Relaxed point defects in LaPtGe3 (I4mm)

Each is one defect in a periodic cell, named by the atoms that it adds and removes. Nearby atoms may have rearranged, and its site needn't be the most stable one. Unless it was free, the lattice is the bulk crystal's, which may come from another functional.

One interstitial H atom (Ge6HLa2Pt2), relaxed in PBE with the lattice free:
11
Lattice="4.6221 -4.657 0.0802 6.9291 -6.8987 -4.797 4.628 4.6627 -0.0734" pbc="T T T"
Pt 9.131 -4.679 -3.371
Pt 13.772 -4.694 -3.334
Ge 6.826 -4.316 -2.512
Ge 6.828 -0.116 -2.437
Ge 4.39 -2.337 -2.341
Ge 9.278 -2.33 -2.34
H 6.824 -5.205 -1.011
Ge 6.806 -2.25 -0.983
Ge 6.841 2.085 -1.025
La 4.438 -0.006 -0.104
La 4.564 4.556 -0.083
